Relaxed point defects in KHoO2 (R-3m)

Each is one defect in a periodic cell, named by the atoms that it adds and removes. Nearby atoms may have rearranged, and its site needn't be the most stable one. Unless it was free, the lattice is the bulk crystal's, which may come from another functional.

Re in place of one Ho atom (Ho15K16O32Re, charge +4), loosely relaxed in r2SCAN:
64
Lattice="6.8589 -3.96 -6.1884 0 7.92 -6.1884 6.8589 3.96 6.1884" pbc="T T T"
O 6.857 1.974 -10.394
O 5.139 4.949 -10.393
O 8.575 4.949 -10.393
Ho 5.157 2.975 -9.299
Ho 8.557 2.975 -9.3
Ho 6.857 5.92 -9.3
O 6.857 3.957 -8.141
K 6.857 1.949 -6.238
K 5.119 4.959 -6.238
K 8.595 4.958 -6.24
K 3.378 7.917 -6.191
K 6.856 7.912 -6.192
O 3.477 0.03 -4.237
O 10.24 0.031 -4.238
O 6.856 0.066 -4.193
O 1.766 2.991 -4.239
O 11.949 2.99 -4.239
O 5.476 3.16 -4.155
O 6.859 5.554 -4.154
O 3.488 5.903 -4.193
O 10.227 5.903 -4.196
O 5.148 8.849 -4.237
O 8.567 8.847 -4.24
O 8.235 3.162 -4.15
Ho 5.103 0.918 -3.096
Ho 8.611 0.913 -3.098
Ho 3.347 3.957 -3.099
Re 6.852 3.96 -3.099
Ho 10.373 3.962 -3.098
Ho 5.103 6.995 -3.098
Ho 8.616 6.997 -3.097
Ho 3.426 9.897 -3.096
Ho 10.286 9.896 -3.097
O 5.147 -0.934 -1.955
O 8.566 -0.935 -1.954
O 3.489 2.013 -2.001
O 10.224 2.015 -2.005
O 6.858 2.365 -2.044
O 5.475 4.756 -2.04
O 8.237 4.752 -2.045
O 1.768 4.924 -1.955
O 11.95 4.925 -1.954
O 6.858 7.847 -2.004
O 3.476 7.882 -1.956
O 10.239 7.884 -1.955
K 10.337 -0.001 -0.006
K 1.689 2.924 -0.003
K 12.024 2.924 -0.005
K 5.12 2.952 0.043
K 8.595 2.953 0.045
K 3.427 5.936 -0.001
K 10.287 5.936 -0.002
K 6.859 5.964 0.045
K 5.169 8.949 -0.003
K 8.547 8.949 -0.003
O 6.858 3.958 1.948
Ho 6.86 1.995 3.106
Ho 5.158 4.939 3.107
Ho 8.559 4.939 3.105
Ho 6.858 7.92 3.091
O 5.139 2.964 4.197
O 8.576 2.966 4.199
O 6.858 5.943 4.197
K 6.857 3.957 6.183

Re in place of one Ho atom (Ho15K16O32Re, charge +2, atomic moments summing to 2 μB), loosely relaxed in r2SCAN:
64
Lattice="6.8589 -3.96 -6.1884 0 7.92 -6.1884 6.8589 3.96 6.1884" pbc="T T T"
O 6.859 1.976 -10.408
O 8.576 4.949 -10.405
O 5.142 4.951 -10.406
Ho 5.15 2.97 -9.29
Ho 8.566 2.969 -9.288
O 6.858 3.961 -8.142
K 6.853 1.995 -6.18
K 5.147 4.934 -6.196
K 8.569 4.942 -6.2
K 3.399 7.914 -6.192
K 6.856 7.912 -6.19
O 3.459 0.024 -4.239
O 6.857 0.032 -4.215
O 10.252 0.029 -4.239
O 1.744 2.977 -4.245
O 11.967 2.976 -4.245
O 5.325 3.094 -4.161
O 8.37 3.107 -4.158
O 6.858 5.666 -4.158
O 3.459 5.921 -4.215
O 10.26 5.924 -4.22
O 5.152 8.856 -4.236
O 8.564 8.858 -4.24
Ho 6.858 -1.986 -3.103
Ho 5.131 0.979 -3.11
Ho 8.581 0.977 -3.106
Ho 3.39 3.953 -3.099
Re 6.862 3.955 -3.101
Ho 10.321 3.964 -3.093
Ho 5.133 6.939 -3.086
Ho 8.586 6.936 -3.084
Ho 6.861 9.9 -3.09
Ho 10.287 9.895 -3.098
O 5.151 -0.944 -1.957
O 8.563 -0.939 -1.956
O 3.456 1.992 -1.975
O 10.256 1.994 -1.98
O 6.854 2.252 -2.036
O 5.35 4.803 -2.044
O 8.389 4.823 -2.032
O 3.462 7.889 -1.955
O 6.857 7.882 -1.979
O 10.257 7.889 -1.953
O 1.745 4.938 -1.949
O 11.969 4.94 -1.949
K 10.317 0 -0.004
K 1.697 2.946 -0.004
K 12.014 2.946 -0.005
K 5.145 2.97 0.007
K 8.565 2.975 -0.001
K 3.43 5.936 -0.007
K 6.86 5.917 -0.015
K 10.285 5.935 -0.003
K 5.159 8.927 -0.003
K 8.558 8.927 -0.005
O 6.858 3.954 1.949
Ho 3.426 1.978 3.092
Ho 5.15 4.948 3.096
Ho 8.566 4.946 3.095
Ho 6.855 7.919 3.09
O 5.139 2.964 4.208
O 8.577 2.966 4.21
O 6.858 5.942 4.212
K 6.857 3.956 6.183

Re in place of one Ho atom (Ho15K16O32Re, atomic moments summing to 1.9 μB), loosely relaxed in r2SCAN:
64
Lattice="6.8589 -3.96 -6.1884 0 7.92 -6.1884 6.8589 3.96 6.1884" pbc="T T T"
O 6.858 1.978 -10.423
O 5.141 4.947 -10.422
O 8.574 4.948 -10.42
O 6.858 3.959 -8.146
K 6.857 7.915 -6.193
K 6.86 2.049 -6.121
K 5.199 4.914 -6.128
K 8.518 4.914 -6.128
O 3.432 0.008 -4.244
O 6.858 0.004 -4.241
O 10.282 0.01 -4.245
O 1.724 2.963 -4.242
O 5.194 2.997 -4.185
O 8.521 2.998 -4.183
O 11.991 2.962 -4.244
O 3.434 5.935 -4.245
O 6.858 5.852 -4.163
O 10.282 5.935 -4.245
O 5.153 8.896 -4.244
O 8.564 8.895 -4.245
Ho 6.855 -1.98 -3.096
Ho 5.147 1 -3.101
Ho 8.568 1 -3.1
Ho 3.445 3.959 -3.098
Re 6.858 3.957 -3.098
Ho 10.271 3.96 -3.097
Ho 1.714 6.923 -3.094
Ho 5.145 6.914 -3.092
Ho 8.571 6.914 -3.092
Ho 12.001 6.924 -3.093
O 8.563 -0.982 -1.95
O 3.433 1.981 -1.952
O 10.282 1.981 -1.954
O 6.857 2.065 -2.03
O 5.195 4.916 -2.012
O 8.521 4.917 -2.01
O 3.431 7.908 -1.95
O 6.857 7.911 -1.955
O 5.15 -0.981 -1.949
O 1.723 4.949 -1.95
O 11.991 4.951 -1.949
O 10.283 7.907 -1.949
K 5.195 3 -0.066
K 8.518 2.999 -0.068
K 6.856 5.866 -0.074
K 3.43 -0.003 -0.003
K 10.283 -0.003 -0.005
K 1.713 2.971 -0.005
K 12 2.972 -0.005
K 3.428 5.936 -0.006
K 10.285 5.936 -0.004
K 5.142 8.899 -0.002
K 8.571 8.899 -0.001
O 6.858 3.956 1.948
Ho 3.429 1.978 3.091
Ho 6.859 1.979 3.09
Ho 10.287 1.977 3.091
Ho 5.145 4.947 3.089
Ho 8.571 4.947 3.088
Ho 6.856 7.92 3.09
O 5.141 2.965 4.227
O 8.575 2.965 4.228
O 6.857 5.941 4.227
K 6.857 3.957 6.183

Re in place of one Ho atom (Ho15K16O32Re, charge -2), loosely relaxed in r2SCAN:
64
Lattice="6.8589 -3.96 -6.1884 0 7.92 -6.1884 6.8589 3.96 6.1884" pbc="T T T"
O 6.857 1.975 -10.449
O 5.139 4.947 -10.447
O 8.575 4.948 -10.444
O 6.857 3.958 -8.17
K 3.478 7.917 -6.189
K 6.86 2.065 -6.117
K 5.218 4.905 -6.117
K 8.499 4.904 -6.118
O 6.857 0.009 -4.258
O 5.097 2.941 -4.315
O 8.622 2.938 -4.318
O 3.437 5.93 -4.259
O 10.277 5.931 -4.26
O 6.857 6.003 -4.331
O 3.418 0.001 -4.23
O 10.295 0.005 -4.229
O 1.712 2.957 -4.229
O 12.003 2.955 -4.23
O 5.153 8.913 -4.229
O 8.564 8.913 -4.23
Ho 6.854 -1.965 -3.089
Ho 1.727 0.993 -3.105
Ho 11.991 0.993 -3.105
Ho 5.196 1.078 -3.097
Ho 8.519 1.076 -3.096
Ho 3.53 3.958 -3.098
Re 6.862 3.969 -3.099
Ho 10.179 3.961 -3.097
Ho 13.713 3.963 -3.099
Ho 5.197 6.828 -3.097
Ho 8.516 6.826 -3.097
Ho 1.728 6.917 -3.088
Ho 11.985 6.917 -3.088
Ho 6.859 9.88 -3.104
Ho 10.286 9.894 -3.097
O 5.149 -0.997 -1.964
O 8.563 -0.999 -1.966
O 1.712 4.956 -1.962
O 12.003 4.958 -1.96
O 3.418 7.915 -1.966
O 10.297 7.913 -1.964
O 6.856 1.927 -1.88
O 3.438 1.983 -1.938
O 10.278 1.984 -1.94
O 5.092 4.972 -1.874
O 8.626 4.977 -1.866
O 6.857 7.903 -1.939
K 5.216 3.01 -0.075
K 8.497 3.008 -0.078
K 6.855 5.85 -0.077
K 6.858 0.002 -0.006
K 10.236 -0.004 -0.006
K 1.739 3.008 -0.002
K 11.975 3.008 -0.004
K 3.428 5.938 -0.006
K 10.288 5.938 -0.003
K 5.119 8.862 -0.004
K 8.594 8.862 -0.004
O 6.859 3.956 1.974
Ho 3.43 1.977 3.091
O 5.139 2.964 4.253
O 8.578 2.964 4.253
O 6.857 5.945 4.251
K 6.857 3.956 6.182

Re in place of one Ho atom (Ho15K16O32Re, charge -1, atomic moments summing to 0.9 μB), relaxed in r2SCAN:
64
Lattice="6.8589 -3.96 -6.1884 0 7.92 -6.1884 6.8589 3.96 6.1884" pbc="T T T"
O 6.857 1.975 -10.438
O 8.574 4.95 -10.437
O 5.137 4.951 -10.435
O 6.857 3.957 -8.157
K 6.866 2.049 -6.123
K 5.196 4.918 -6.14
K 8.514 4.906 -6.126
O 8.618 2.94 -4.31
O 3.427 0.005 -4.238
O 6.853 0.003 -4.25
O 10.292 0.003 -4.231
O 1.721 2.958 -4.233
O 5.179 2.972 -4.249
O 11.999 2.96 -4.232
O 3.448 5.928 -4.248
O 6.871 5.901 -4.243
O 10.274 5.938 -4.247
O 5.155 8.903 -4.232
O 8.565 8.902 -4.24
Ho 6.864 -1.976 -3.095
Ho 1.716 0.997 -3.1
Ho 5.164 1.02 -3.1
Ho 11.99 0.995 -3.103
Ho 8.532 1.058 -3.115
Ho 3.509 3.962 -3.083
Re 6.857 3.957 -3.098
Ho 10.205 3.954 -3.114
Ho 1.726 6.92 -3.09
Ho 5.182 6.855 -3.079
Ho 8.55 6.894 -3.095
Ho 12 6.918 -3.095
Ho 3.427 9.898 -3.095
Ho 6.853 9.89 -3.098
Ho 10.287 9.896 -3.096
O 5.15 -0.988 -1.955
O 8.559 -0.988 -1.961
O 6.844 2.012 -1.953
O 1.715 4.954 -1.963
O 11.99 4.957 -1.961
O 3.424 7.912 -1.963
O 10.288 7.907 -1.956
O 3.441 1.978 -1.949
O 10.266 1.988 -1.949
O 8.535 4.941 -1.948
O 5.096 4.973 -1.886
O 6.862 7.91 -1.945
K 5.201 3.009 -0.068
K 8.518 2.997 -0.056
K 6.849 5.865 -0.071
K 3.455 0.003 0.006
K 6.856 -0.003 -0.004
K 10.26 -0.009 -0.014
K 1.735 3.001 -0.004
K 11.991 2.994 -0.015
K 3.428 5.936 -0.004
K 10.285 5.936 -0.003
K 5.122 8.873 -0.002
K 8.582 8.88 0.006
O 6.859 3.958 1.964
Ho 6.856 7.919 3.091
O 5.142 2.964 4.242
O 8.579 2.964 4.24
O 6.859 5.941 4.242
K 6.857 3.957 6.184

Re in place of one Ho atom (Ho15K16O32Re, charge +1, atomic moments summing to 2.9 μB), loosely relaxed in r2SCAN:
64
Lattice="6.8589 -3.96 -6.1884 0 7.92 -6.1884 6.8589 3.96 6.1884" pbc="T T T"
O 6.858 1.974 -10.415
O 5.141 4.949 -10.415
O 8.575 4.948 -10.416
Ho 5.147 2.969 -9.285
Ho 8.569 2.97 -9.284
Ho 6.858 5.932 -9.285
O 6.857 3.957 -8.139
K 6.858 2.003 -6.167
K 5.166 4.934 -6.169
K 8.548 4.934 -6.17
K 6.856 7.915 -6.192
O 3.446 0.017 -4.241
O 6.857 0.013 -4.226
O 10.269 0.018 -4.242
O 1.741 2.974 -4.242
O 11.973 2.973 -4.243
O 5.287 3.051 -4.176
O 8.429 3.05 -4.176
O 6.858 5.775 -4.176
O 3.444 5.929 -4.226
O 10.271 5.929 -4.226
O 5.152 8.88 -4.241
O 8.563 8.879 -4.244
Ho 5.144 0.989 -3.099
Ho 8.571 0.988 -3.099
Ho 3.428 3.958 -3.097
Re 6.858 3.957 -3.097
Ho 10.288 3.959 -3.098
Ho 5.143 6.926 -3.095
Ho 8.572 6.927 -3.096
Ho 3.427 9.897 -3.096
Ho 10.286 9.895 -3.097
O 5.151 -0.965 -1.953
O 8.562 -0.964 -1.952
O 3.444 1.987 -1.97
O 10.271 1.987 -1.971
O 6.857 2.14 -2.02
O 1.74 4.942 -1.952
O 5.287 4.864 -2.019
O 8.429 4.865 -2.018
O 11.973 4.942 -1.951
O 3.446 7.896 -1.951
O 6.857 7.899 -1.969
O 10.269 7.895 -1.951
K 3.416 -0.004 -0.004
K 10.299 -0.003 -0.005
K 1.707 2.957 -0.004
K 5.166 2.979 -0.026
K 8.548 2.979 -0.027
K 12.006 2.957 -0.004
K 3.428 5.936 -0.004
K 6.857 5.91 -0.027
K 10.286 5.935 -0.002
K 5.148 8.916 -0.004
K 8.566 8.916 -0.005
O 6.858 3.956 1.945
Ho 6.859 1.982 3.092
Ho 5.148 4.946 3.091
Ho 8.568 4.946 3.09
Ho 6.856 7.918 3.091
O 5.14 2.966 4.219
O 8.576 2.967 4.22
O 6.857 5.942 4.22
K 6.857 3.956 6.184

Re in place of one Ho atom (Ho15K16O32Re, charge +3, atomic moments summing to 1 μB), relaxed in r2SCAN:
64
Lattice="6.8589 -3.96 -6.1884 0 7.92 -6.1884 6.8589 3.96 6.1884" pbc="T T T"
O 6.858 1.976 -10.398
O 5.141 4.948 -10.397
O 8.574 4.949 -10.395
Ho 5.151 2.971 -9.293
Ho 8.564 2.97 -9.292
Ho 6.856 5.929 -9.292
O 6.858 3.957 -8.143
K 6.855 1.97 -6.216
K 5.135 4.946 -6.215
K 8.577 4.949 -6.215
K 3.388 7.916 -6.191
K 6.857 7.915 -6.193
O 3.47 0.028 -4.238
O 6.857 0.047 -4.206
O 10.245 0.029 -4.239
O 1.762 2.988 -4.241
O 11.954 2.987 -4.242
O 3.471 5.913 -4.209
O 10.245 5.914 -4.209
O 5.149 8.854 -4.241
O 8.567 8.854 -4.242
O 5.412 3.123 -4.143
O 8.302 3.123 -4.144
O 6.856 5.614 -4.142
Ho 5.117 0.944 -3.099
Ho 8.598 0.943 -3.099
Ho 3.377 3.958 -3.097
Re 6.858 3.958 -3.098
Ho 10.339 3.959 -3.098
Ho 5.115 6.971 -3.095
Ho 8.599 6.97 -3.097
Ho 3.429 9.896 -3.096
Ho 10.287 9.896 -3.097
O 6.858 2.301 -2.054
O 5.413 4.792 -2.051
O 8.304 4.793 -2.052
O 5.148 -0.939 -1.953
O 8.566 -0.94 -1.954
O 3.471 2.003 -1.987
O 10.244 2.003 -1.989
O 1.761 4.927 -1.952
O 11.953 4.928 -1.953
O 3.469 7.885 -1.953
O 6.857 7.865 -1.99
O 10.244 7.884 -1.954
K 10.327 -0.002 -0.005
K 1.693 2.932 -0.003
K 12.02 2.932 -0.004
K 5.137 2.963 0.02
K 8.578 2.966 0.018
K 3.427 5.936 -0.003
K 6.859 5.941 0.021
K 10.288 5.936 -0.001
K 5.164 8.941 -0.004
K 8.551 8.941 -0.005
O 6.858 3.956 1.949
Ho 6.859 1.985 3.099
Ho 5.152 4.944 3.099
Ho 8.564 4.945 3.099
Ho 6.857 7.92 3.091
O 5.141 2.966 4.201
O 8.575 2.966 4.201
O 6.858 5.942 4.202
K 6.857 3.957 6.183

Re in place of one Ho atom (Ho15K16O32Re, charge +4), loosely relaxed in HSE06:
64
Lattice="6.8589 -3.96 -6.1884 0 7.92 -6.1884 6.8589 3.96 6.1884" pbc="T T T"
O 6.858 1.973 -10.384
O 5.14 4.949 -10.383
O 8.576 4.949 -10.384
Ho 5.157 2.974 -9.296
Ho 8.556 2.976 -9.295
Ho 6.859 5.919 -9.297
O 6.856 3.957 -8.151
K 6.857 1.951 -6.236
K 5.12 4.96 -6.234
K 8.594 4.959 -6.236
K 3.386 7.916 -6.191
K 6.856 7.914 -6.191
O 3.474 0.028 -4.23
O 10.242 0.03 -4.231
O 6.857 0.063 -4.178
O 1.762 2.99 -4.229
O 11.95 2.988 -4.232
O 3.485 5.904 -4.177
O 10.228 5.904 -4.18
O 5.147 8.853 -4.229
O 8.567 8.851 -4.233
O 5.49 3.168 -4.144
O 8.226 3.167 -4.145
O 6.858 5.538 -4.145
Ho 5.1 0.914 -3.097
Ho 8.614 0.911 -3.097
Ho 3.342 3.956 -3.098
Re 6.858 3.957 -3.097
Ho 10.375 3.959 -3.097
Ho 5.101 7 -3.098
Ho 8.616 7.002 -3.097
Ho 10.286 9.896 -3.098
O 5.146 -0.937 -1.965
O 8.568 -0.936 -1.962
O 3.484 2.01 -2.016
O 10.229 2.011 -2.017
O 6.858 2.377 -2.05
O 5.49 4.747 -2.05
O 8.226 4.747 -2.05
O 1.764 4.923 -1.963
O 11.951 4.924 -1.962
O 3.474 7.887 -1.965
O 6.857 7.852 -2.017
O 10.241 7.886 -1.965
K 10.33 -0.002 -0.004
K 1.692 2.929 -0.002
K 12.023 2.929 -0.004
K 5.121 2.953 0.039
K 8.594 2.954 0.04
K 3.428 5.937 -0.005
K 10.287 5.938 -0.002
K 6.858 5.964 0.04
K 5.164 8.944 -0.002
K 8.551 8.944 -0.004
O 6.857 3.958 1.954
Ho 3.426 1.979 3.091
Ho 6.859 1.997 3.102
Ho 5.159 4.938 3.103
Ho 8.556 4.937 3.101
Ho 6.855 7.919 3.091
O 5.139 2.964 4.188
O 8.576 2.966 4.189
O 6.858 5.942 4.188
K 6.857 3.957 6.183

Re in place of one Ho atom (Ho15K16O32Re, charge +3, atomic moments summing to 1 μB), loosely relaxed in HSE06:
64
Lattice="6.8589 -3.96 -6.1884 0 7.92 -6.1884 6.8589 3.96 6.1884" pbc="T T T"
O 6.857 1.97 -10.39
O 5.139 4.953 -10.39
O 8.578 4.952 -10.393
Ho 5.155 2.976 -9.295
Ho 8.558 2.978 -9.295
Ho 6.86 5.923 -9.295
O 6.856 3.958 -8.148
K 6.856 1.968 -6.213
K 5.133 4.949 -6.211
K 8.581 4.949 -6.214
K 3.396 7.915 -6.191
K 6.857 7.915 -6.188
K 10.319 7.917 -6.189
O 3.469 0.031 -4.232
O 6.858 0.045 -4.189
O 10.246 0.03 -4.232
O 1.763 2.983 -4.229
O 11.954 2.984 -4.229
O 3.467 5.914 -4.19
O 10.247 5.913 -4.192
O 5.149 8.853 -4.228
O 8.565 8.853 -4.227
O 5.422 3.128 -4.136
O 8.29 3.129 -4.136
O 6.858 5.599 -4.132
Ho 5.114 0.947 -3.102
Ho 8.602 0.947 -3.103
Ho 3.38 3.955 -3.098
Re 6.857 3.956 -3.097
Ho 10.335 3.955 -3.098
Ho 5.117 6.968 -3.094
Ho 8.6 6.967 -3.093
O 6.858 2.313 -2.063
O 5.423 4.785 -2.059
O 8.292 4.784 -2.06
O 5.152 -0.939 -1.966
O 8.564 -0.937 -1.965
O 3.467 1.999 -2.001
O 10.248 1.999 -2
O 1.762 4.931 -1.967
O 11.954 4.93 -1.968
O 3.469 7.886 -1.967
O 6.858 7.872 -2.006
O 10.247 7.888 -1.967
K 1.696 2.941 -0.004
K 12.018 2.941 -0.004
K 5.134 2.963 0.02
K 8.58 2.964 0.02
K 3.427 5.938 -0.003
K 6.858 5.946 0.017
K 10.287 5.938 -0.005
K 5.159 8.933 -0.002
K 8.556 8.932 0
K 6.857 11.876 0
O 6.857 3.958 1.953
Ho 3.427 1.98 3.09
Ho 6.857 1.994 3.095
Ho 10.286 1.982 3.089
Ho 5.154 4.939 3.097
Ho 8.56 4.938 3.098
Ho 6.859 7.914 3.091
O 5.138 2.964 4.197
O 8.575 2.963 4.198
O 6.857 5.939 4.197

Re in place of one Ho atom (Ho15K16O32Re, charge +2, atomic moments summing to 2 μB), loosely relaxed in HSE06:
64
Lattice="6.8589 -3.96 -6.1884 0 7.92 -6.1884 6.8589 3.96 6.1884" pbc="T T T"
O 6.862 1.975 -10.398
O 5.143 4.953 -10.395
O 8.577 4.951 -10.393
Ho 5.154 2.971 -9.29
O 6.863 3.961 -8.154
K 6.851 1.988 -6.192
K 5.146 4.933 -6.19
K 8.578 4.947 -6.201
K 3.405 7.912 -6.194
K 6.857 7.915 -6.191
O 3.454 0.023 -4.23
O 6.859 0.036 -4.199
O 10.245 0.031 -4.229
O 1.749 2.977 -4.231
O 11.957 2.981 -4.229
O 5.325 3.073 -4.16
O 3.462 5.921 -4.202
O 10.264 5.926 -4.207
O 5.15 8.854 -4.231
O 8.563 8.86 -4.231
O 8.34 3.121 -4.143
O 6.873 5.643 -4.146
Ho 6.857 -1.983 -3.098
Ho 5.12 0.977 -3.113
Ho 8.581 0.975 -3.1
Ho 3.414 3.945 -3.111
Re 6.857 3.958 -3.097
Ho 10.302 3.97 -3.084
Ho 1.711 6.926 -3.101
Ho 5.133 6.938 -3.096
Ho 8.597 6.939 -3.082
Ho 6.859 9.897 -3.095
Ho 10.286 9.896 -3.097
O 5.374 4.795 -2.05
O 5.151 -0.946 -1.965
O 8.565 -0.938 -1.964
O 3.451 1.988 -1.989
O 10.252 1.994 -1.994
O 6.842 2.273 -2.049
O 8.391 4.842 -2.036
O 1.757 4.932 -1.967
O 11.966 4.938 -1.963
O 3.47 7.884 -1.965
O 6.856 7.877 -1.996
O 10.261 7.89 -1.962
K 10.31 0.002 -0.001
K 1.698 2.949 -0.006
K 5.137 2.967 0.005
K 8.568 2.981 -0.004
K 12.01 2.952 -0.004
K 3.428 5.937 -0.004
K 6.865 5.925 -0.002
K 10.286 5.936 -0.002
K 5.159 8.925 0
K 8.564 8.922 -0.003
O 6.851 3.953 1.959
Ho 3.427 1.977 3.091
Ho 5.146 4.949 3.095
Ho 8.56 4.944 3.095
Ho 6.857 7.917 3.09
O 5.137 2.963 4.197
O 8.573 2.962 4.201
O 6.853 5.941 4.204
K 6.857 3.957 6.184

Re in place of one Ho atom (Ho15K16O32Re, charge +1, atomic moments summing to 3 μB), relaxed in HSE06:
64
Lattice="6.8589 -3.96 -6.1884 0 7.92 -6.1884 6.8589 3.96 6.1884" pbc="T T T"
O 6.858 1.973 -10.403
O 5.14 4.949 -10.403
O 8.575 4.949 -10.403
Ho 6.858 5.937 -9.286
O 6.857 3.957 -8.154
K 6.857 1.996 -6.175
K 5.159 4.937 -6.176
K 8.556 4.937 -6.176
K 3.418 7.917 -6.191
K 6.857 7.916 -6.192
O 3.451 0.02 -4.23
O 6.857 0.018 -4.213
O 10.264 0.021 -4.23
O 1.746 2.976 -4.23
O 11.969 2.975 -4.231
O 5.295 3.054 -4.169
O 8.421 3.054 -4.169
O 6.858 5.763 -4.169
O 3.446 5.926 -4.214
O 10.268 5.926 -4.214
O 5.151 8.875 -4.231
O 8.563 8.875 -4.231
Ho 5.148 0.997 -3.097
Ho 8.566 0.996 -3.097
Ho 3.439 3.957 -3.097
Re 6.858 3.957 -3.097
Ho 10.277 3.958 -3.097
Ho 1.713 6.927 -3.097
Ho 5.148 6.918 -3.098
Ho 8.567 6.919 -3.097
Ho 12.001 6.927 -3.098
Ho 10.287 9.896 -3.097
O 5.151 -0.96 -1.965
O 8.564 -0.96 -1.964
O 3.446 1.988 -1.981
O 10.268 1.988 -1.981
O 6.857 2.152 -2.025
O 1.745 4.938 -1.964
O 5.294 4.86 -2.025
O 8.421 4.86 -2.025
O 11.969 4.939 -1.964
O 3.451 7.894 -1.964
O 6.857 7.896 -1.981
O 10.264 7.894 -1.964
K 10.297 -0.003 -0.003
K 1.708 2.958 -0.003
K 5.159 2.976 -0.019
K 8.555 2.977 -0.019
K 12.006 2.958 -0.004
K 3.428 5.937 -0.004
K 6.857 5.918 -0.019
K 10.286 5.936 -0.003
K 5.148 8.916 -0.003
K 8.567 8.916 -0.004
O 6.857 3.957 1.959
Ho 3.427 1.977 3.091
Ho 6.858 1.977 3.091
Ho 5.143 4.948 3.091
Ho 8.572 4.947 3.091
Ho 6.857 7.917 3.091
O 5.139 2.966 4.207
O 8.575 2.966 4.208
O 6.858 5.941 4.208
K 6.857 3.957 6.185

Re in place of one Ho atom (Ho15K16O32Re, atomic moments summing to 2 μB), relaxed in HSE06:
64
Lattice="6.8589 -3.96 -6.1884 0 7.92 -6.1884 6.8589 3.96 6.1884" pbc="T T T"
O 6.858 1.977 -10.41
O 5.142 4.948 -10.408
O 8.573 4.948 -10.408
O 6.857 3.959 -8.155
K 6.858 2.039 -6.131
K 5.188 4.918 -6.138
K 8.527 4.919 -6.138
O 3.439 0.011 -4.233
O 6.858 0.006 -4.229
O 10.276 0.011 -4.234
O 1.73 2.968 -4.231
O 5.201 3.002 -4.183
O 8.513 3.002 -4.183
O 11.985 2.968 -4.232
O 6.858 5.842 -4.164
O 3.436 5.934 -4.231
O 10.279 5.934 -4.231
O 5.15 8.888 -4.234
O 8.565 8.888 -4.234
Ho 6.857 -1.977 -3.093
Ho 5.153 1.011 -3.102
Ho 8.562 1.011 -3.102
Ho 3.459 3.958 -3.097
Re 6.858 3.958 -3.097
Ho 10.256 3.958 -3.097
Ho 1.716 6.923 -3.092
Ho 5.152 6.903 -3.093
Ho 8.563 6.903 -3.092
Ho 11.999 6.923 -3.091
Ho 6.857 9.893 -3.102
O 5.149 -0.974 -1.961
O 8.565 -0.974 -1.961
O 3.436 1.981 -1.965
O 10.279 1.981 -1.965
O 6.858 2.073 -2.031
O 1.729 4.945 -1.962
O 5.202 4.913 -2.011
O 8.513 4.913 -2.01
O 11.985 4.946 -1.962
O 3.438 7.905 -1.962
O 6.857 7.909 -1.967
O 10.276 7.905 -1.962
K 5.187 2.995 -0.057
K 8.527 2.995 -0.057
K 6.857 5.876 -0.064
K 3.426 -0.003 -0.003
K 6.857 -0.004 -0.004
K 10.288 -0.003 -0.003
K 1.712 2.969 -0.005
K 12.002 2.969 -0.005
K 3.428 5.937 -0.004
K 10.287 5.937 -0.004
K 5.144 8.904 -0.001
K 8.571 8.903 -0.001
O 6.857 3.956 1.959
Ho 3.429 1.978 3.09
Ho 10.287 1.978 3.09
Ho 5.141 4.949 3.086
Ho 8.574 4.949 3.085
Ho 6.857 7.918 3.09
O 5.141 2.965 4.214
O 8.573 2.966 4.214
O 6.857 5.938 4.214
K 6.857 3.957 6.184

Re in place of one Ho atom (Ho15K16O32Re, charge -1, atomic moments summing to 1 μB), loosely relaxed in HSE06:
64
Lattice="6.8589 -3.96 -6.1884 0 7.92 -6.1884 6.8589 3.96 6.1884" pbc="T T T"
O 6.858 1.974 -10.424
O 5.139 4.949 -10.42
O 8.575 4.947 -10.425
O 6.858 3.957 -8.174
K 3.448 7.919 -6.184
K 6.858 7.917 -6.191
K 10.266 7.914 -6.195
K 6.865 2.049 -6.125
K 5.19 4.921 -6.15
K 8.514 4.907 -6.124
O 8.626 2.936 -4.299
O 3.432 0.01 -4.226
O 6.852 0.011 -4.235
O 10.288 0 -4.224
O 1.725 2.961 -4.227
O 5.172 2.978 -4.239
O 11.999 2.965 -4.223
O 3.447 5.923 -4.24
O 6.863 5.907 -4.237
O 10.277 5.934 -4.24
O 5.153 8.9 -4.226
O 8.563 8.897 -4.222
Ho 6.867 -1.972 -3.099
Ho 1.718 1.001 -3.099
Ho 5.166 1.036 -3.095
Ho 11.982 0.998 -3.107
Ho 8.537 1.064 -3.113
Ho 3.512 3.959 -3.08
Re 6.857 3.958 -3.097
Ho 10.202 3.952 -3.114
Ho 1.732 6.917 -3.091
Ho 5.179 6.853 -3.083
Ho 8.549 6.878 -3.101
Ho 11.995 6.915 -3.096
Ho 6.845 9.887 -3.098
O 5.151 -0.982 -1.971
O 8.563 -0.986 -1.971
O 3.438 1.978 -1.954
O 6.852 2.007 -1.958
O 10.269 1.99 -1.952
O 8.542 4.937 -1.957
O 1.716 4.951 -1.972
O 11.992 4.952 -1.971
O 3.426 7.914 -1.971
O 6.865 7.905 -1.959
O 10.281 7.908 -1.971
O 5.088 4.98 -1.897
K 5.2 3.007 -0.071
K 6.85 5.865 -0.07
K 1.726 2.993 -0.002
K 8.525 2.993 -0.045
K 11.996 2.987 -0.007
K 3.428 5.937 -0.002
K 10.288 5.937 -0.005
K 5.129 8.88 -0.005
K 8.578 8.888 0.004
K 6.857 11.876 -0.001
O 6.857 3.958 1.979
Ho 3.43 1.977 3.089
Ho 10.288 1.979 3.089
Ho 6.86 7.914 3.091
O 5.14 2.969 4.232
O 8.575 2.964 4.226
O 6.855 5.937 4.232
